Relaxed structures from a DFT study of SO2 adsorbed on Ru(0001), with a quarter layer of O in hcp hollows (2×2)

They can include metastable forms and reference structures, such as a clean host or a free molecule. Learned potentials proposed many of the starting structures, and made any amorphous part.

A slab (O6Ru64S), relaxed in r2SCAN+rVV10 with the first 32 atoms held:
71
Lattice="10.788 0 0 -5.394 9.3427 0 0 0 24" pbc="T T F"
Ru 0 1.557 5
Ru 2.697 1.557 5
Ru 5.394 1.557 5
Ru 8.091 1.557 5
Ru -1.349 3.893 5
Ru 1.349 3.893 5
Ru 4.045 3.893 5
Ru 6.743 3.893 5
Ru -2.697 6.229 5
Ru 0 6.229 5
Ru 2.697 6.229 5
Ru 5.394 6.229 5
Ru -4.045 8.564 5
Ru -1.349 8.564 5
Ru 1.349 8.564 5
Ru 4.045 8.564 5
Ru 1.349 0.779 7.126
Ru 4.045 0.779 7.126
Ru 6.743 0.779 7.126
Ru 9.44 0.779 7.126
Ru 0 3.114 7.126
Ru 2.697 3.114 7.126
Ru 5.394 3.114 7.126
Ru 8.091 3.114 7.126
Ru -1.349 5.45 7.126
Ru 1.349 5.45 7.126
Ru 4.045 5.45 7.126
Ru 6.743 5.45 7.126
Ru -2.697 7.786 7.126
Ru 0 7.786 7.126
Ru 2.697 7.786 7.126
Ru 5.394 7.786 7.126
Ru 0.007 1.554 9.225
Ru 5.397 1.561 9.209
Ru -2.698 6.225 9.209
Ru 2.703 6.226 9.214
Ru 2.709 1.536 9.256
Ru 8.108 1.528 9.271
Ru -1.315 3.893 9.27
Ru 1.324 3.911 9.268
Ru 4.07 3.903 9.267
Ru 6.719 3.907 9.264
Ru 0.005 6.208 9.277
Ru 5.397 6.203 9.267
Ru -4.02 8.565 9.257
Ru -1.38 8.582 9.266
Ru 1.369 8.571 9.278
Ru 4.018 8.577 9.268
Ru 1.397 0.751 11.327
Ru 2.704 3.113 11.269
Ru 8.09 3.115 11.264
Ru 0 7.786 11.3
Ru 5.399 7.78 11.269
Ru 6.848 0.741 11.353
Ru 9.371 0.726 11.359
Ru 4.004 0.789 11.432
Ru 0.012 3.2 11.359
Ru 5.399 3.208 11.356
Ru -1.262 5.378 11.352
Ru 1.277 5.4 11.358
Ru 4.13 5.402 11.358
Ru 6.665 5.4 11.356
Ru -2.727 7.819 11.432
Ru 2.704 7.873 11.358
O -0.001 1.558 12.491
O 5.523 1.628 12.517
O -2.692 6.082 12.516
O 2.701 6.227 12.483
S -1.72 8.779 13.232
O -0.398 8.015 13.392
O -2.322 9.127 14.499

A slab (O6Ru64S), relaxed in rev-vdW-DF2 with the first 32 atoms held:
71
Lattice="10.8452 0 0 -5.4226 9.3922 0 0 0 24.1272" pbc="T T F"
Ru 0 1.565 5.027
Ru 2.711 1.565 5.027
Ru 5.423 1.565 5.027
Ru 8.134 1.565 5.027
Ru -1.356 3.914 5.027
Ru 1.356 3.914 5.027
Ru 4.066 3.914 5.027
Ru 6.779 3.914 5.027
Ru -2.711 6.262 5.027
Ru 0 6.262 5.027
Ru 2.711 6.262 5.027
Ru 5.423 6.262 5.027
Ru -4.066 8.609 5.027
Ru -1.356 8.609 5.027
Ru 1.356 8.609 5.027
Ru 4.066 8.609 5.027
Ru 1.356 0.783 7.164
Ru 4.066 0.783 7.164
Ru 6.779 0.783 7.164
Ru 9.49 0.783 7.164
Ru 0 3.131 7.164
Ru 2.711 3.131 7.164
Ru 5.423 3.131 7.164
Ru 8.134 3.131 7.164
Ru -1.356 5.479 7.164
Ru 1.356 5.479 7.164
Ru 4.066 5.479 7.164
Ru 6.779 5.479 7.164
Ru -2.711 7.827 7.164
Ru 0 7.827 7.164
Ru 2.711 7.827 7.164
Ru 5.423 7.827 7.164
Ru 2.722 1.546 9.303
Ru 8.149 1.538 9.317
Ru 0.008 1.561 9.273
Ru 5.425 1.568 9.262
Ru -1.325 3.915 9.317
Ru 1.334 3.929 9.315
Ru 4.089 3.923 9.314
Ru 6.756 3.926 9.31
Ru 0.004 6.243 9.325
Ru 5.425 6.238 9.314
Ru -2.712 6.258 9.261
Ru 2.717 6.259 9.265
Ru -4.045 8.61 9.304
Ru -1.383 8.626 9.315
Ru 1.374 8.616 9.325
Ru 4.042 8.621 9.316
Ru 2.718 3.129 11.331
Ru 8.133 3.132 11.326
Ru 5.427 7.822 11.331
Ru 6.884 0.747 11.413
Ru 9.424 0.733 11.418
Ru 1.402 0.756 11.386
Ru 0.011 3.213 11.418
Ru 5.426 3.223 11.415
Ru -1.27 5.406 11.412
Ru 1.286 5.429 11.416
Ru 4.15 5.431 11.417
Ru 6.701 5.431 11.415
Ru 0.002 7.826 11.364
Ru 2.72 7.913 11.416
Ru 4.024 0.794 11.487
Ru -2.744 7.86 11.487
O 2.714 6.261 12.548
O -0.002 1.567 12.559
O 5.551 1.635 12.58
O -2.706 6.117 12.579
S -1.728 8.825 13.308
O -0.385 8.05 13.449
O -2.315 9.164 14.599

A slab (O6Ru64S), relaxed in vdW-DF2 with the first 32 atoms held:
71
Lattice="11.1785 0 0 -5.5893 9.6809 0 0 0 24.8688" pbc="T T F"
Ru 0 1.613 5.181
Ru 2.795 1.613 5.181
Ru 5.589 1.613 5.181
Ru 8.384 1.613 5.181
Ru -1.398 4.034 5.181
Ru 1.398 4.034 5.181
Ru 4.191 4.034 5.181
Ru 6.987 4.034 5.181
Ru -2.795 6.455 5.181
Ru 0 6.455 5.181
Ru 2.795 6.455 5.181
Ru 5.589 6.455 5.181
Ru -4.191 8.874 5.181
Ru -1.398 8.874 5.181
Ru 1.398 8.874 5.181
Ru 4.191 8.874 5.181
Ru 1.398 0.807 7.384
Ru 4.191 0.807 7.384
Ru 6.987 0.807 7.384
Ru 9.782 0.807 7.384
Ru 0 3.227 7.384
Ru 2.795 3.227 7.384
Ru 5.589 3.227 7.384
Ru 8.384 3.227 7.384
Ru -1.398 5.647 7.384
Ru 1.398 5.647 7.384
Ru 4.191 5.647 7.384
Ru 6.987 5.647 7.384
Ru -2.795 8.068 7.384
Ru 0 8.068 7.384
Ru 2.795 8.068 7.384
Ru 5.589 8.068 7.384
Ru 5.586 1.615 9.544
Ru -2.797 6.457 9.543
Ru 2.8 6.452 9.541
Ru 0.007 1.61 9.55
Ru 2.807 1.59 9.587
Ru 8.399 1.581 9.605
Ru -1.361 4.038 9.604
Ru 4.218 4.046 9.604
Ru 6.96 4.049 9.597
Ru 1.371 4.053 9.603
Ru 0.007 6.431 9.615
Ru 5.592 6.425 9.604
Ru -4.165 8.876 9.587
Ru -1.431 8.894 9.605
Ru 1.421 8.881 9.616
Ru 4.162 8.888 9.604
Ru 1.458 0.772 11.731
Ru 2.803 3.223 11.67
Ru 8.384 3.227 11.662
Ru 0.008 8.063 11.701
Ru 5.597 8.062 11.67
Ru 9.704 0.748 11.771
Ru 7.109 0.764 11.766
Ru 0.013 3.325 11.771
Ru 5.595 3.338 11.769
Ru -1.297 5.563 11.765
Ru 1.316 5.587 11.773
Ru 4.288 5.592 11.772
Ru 6.894 5.589 11.769
Ru 2.806 8.169 11.772
Ru 4.132 0.814 11.854
Ru -2.832 8.117 11.854
O 0.002 1.613 12.897
O 5.726 1.691 12.92
O -2.791 6.298 12.919
O 2.798 6.453 12.892
S -1.765 9.087 13.758
O -0.408 8.303 13.855
O -2.341 9.42 15.072
